Relaxed point defects in RbErSeCl2O3 (P21/c)

Each is one defect in a periodic cell, named by the atoms that it adds and removes. Nearby atoms may have rearranged, and its site needn't be the most stable one. Unless it was free, the lattice is the bulk crystal's, which may come from another functional.

One O vacancy (Cl32Er16O47Rb16Se16), relaxed in r2SCAN:
127
Lattice="0 13.8292 0 -13.066 -6.9146 -0.0411 1.9969 -13.8292 16.7885" pbc="T T T"
Rb -11.747 -5.498 0.931
Rb -11.775 1.317 0.971
Rb -5.287 1.299 0.987
Rb -5.266 8.331 0.978
Cl -8.503 0.898 1.441
Cl -1.961 0.897 1.394
Cl -8.485 7.811 1.398
Cl -1.975 7.829 1.417
Cl -12.828 -2.351 1.694
Cl -6.319 -2.358 1.795
Cl -6.355 4.506 1.776
Cl 0.156 11.408 1.802
Se -9.899 4.509 3.43
Se -3.41 4.522 3.393
Se -9.969 -2.388 3.484
Se -3.386 -2.402 3.48
O -10.798 -5.934 3.734
O -10.796 1.039 3.775
O -4.263 0.999 3.781
O -2.314 3.27 3.849
O -4.258 7.918 3.787
O -8.838 3.263 3.948
Er -8.544 -5.866 4.017
O -8.854 -3.675 3.98
O -2.313 -3.651 3.986
Er -2.014 1.022 4.001
O -2.315 5.695 4.029
Er -2.017 7.948 4.031
O -8.842 -8.126 4.068
O -2.315 -1.207 4.117
Er -8.546 1.004 4.057
O -8.886 -1.191 4.235
O 0.027 2.28 4.218
Er -0.385 4.482 4.233
O -6.534 -4.668 4.285
Er -6.9 -2.436 4.342
O -6.535 2.242 4.317
Er -6.85 4.483 4.343
O -6.536 -7.109 4.434
Er -0.306 -2.431 4.368
O -0.027 -0.172 4.445
O 0.031 6.678 4.368
O -0.025 9.14 4.353
O -6.543 -0.2 4.451
O -11.125 -9.363 4.573
O -4.599 -2.447 4.625
O -4.577 4.453 4.579
Se -5.479 -5.856 4.935
Se -12.014 -5.837 4.874
Se -12.019 1.025 4.91
Se -5.474 1.047 4.941
Cl -2.422 -5.963 6.604
Cl -9.049 -5.869 6.59
Cl -9.037 1.183 6.63
Cl -2.439 1.22 6.579
Cl -0.08 4.361 6.811
Cl -6.805 -9.434 6.964
Cl -6.796 -2.581 6.972
Cl -0.336 -2.528 6.986
Rb -9.936 -2.013 7.308
Rb -10.076 -9.052 7.351
Rb -3.563 -1.982 7.405
Rb -3.487 4.716 7.356
Rb -7.512 -4.886 9.336
Rb -7.522 -11.681 9.398
Rb -0.987 -4.84 9.376
Rb -0.951 2.127 9.391
Cl -10.768 -11.272 9.802
Cl -10.745 -4.325 9.767
Cl -4.217 -4.344 9.767
Cl -4.215 2.517 9.822
Cl -8.611 -8.035 10.148
Cl -2.041 -8.049 10.128
Cl -8.589 -1.037 10.139
Cl -2.062 -1.035 10.181
Se -5.614 -7.988 11.806
Se 0.934 -7.967 11.827
Se -5.609 -1.048 11.837
Se 0.922 -1.071 11.859
O -6.506 -4.468 12.127
O -6.5 -11.373 12.188
O 0.034 -4.455 12.181
O 0.027 2.442 12.177
O -11.074 -13.634 12.303
O -11.079 -6.724 12.288
O -4.543 -6.727 12.262
O -11.081 -16.074 12.436
Er -10.782 -11.399 12.418
Er -4.248 -11.403 12.447
Er -10.784 -4.485 12.384
Er -4.254 -4.486 12.383
O -4.545 0.193 12.361
O -11.081 -9.161 12.486
O -4.546 -9.163 12.465
O -4.546 -2.25 12.452
O -8.781 -5.706 12.646
O -2.247 -5.706 12.625
Er -9.072 -14.857 12.706
O -8.776 -12.618 12.679
Er -9.076 -7.942 12.719
Er -2.544 -7.944 12.7
O -2.247 1.209 12.731
O -8.781 -10.179 12.838
O -2.245 -10.178 12.826
O -8.781 -3.265 12.782
O -2.253 -3.27 12.82
Er -2.546 -1.029 12.753
O -6.823 -14.849 12.989
O -6.82 -7.91 12.965
O -0.293 -7.915 12.964
O -0.292 -1.002 13.011
Se -7.718 -11.433 13.334
Se -1.178 -11.421 13.339
Se -7.716 -4.515 13.281
Se -1.197 -4.529 13.311
Cl -11.254 -18.345 14.954
Cl -11.275 -11.483 14.983
Cl -4.719 -11.424 15.013
Cl -4.732 -4.572 14.953
Cl -9.12 -14.754 15.321
Cl -9.104 -7.81 15.336
Cl -2.57 -7.791 15.318
Cl -2.597 -14.792 15.369
Rb 0.712 -8.244 15.748
Rb -5.875 -15.284 15.849
Rb -5.804 -8.267 15.773
Rb 0.718 -1.402 15.799
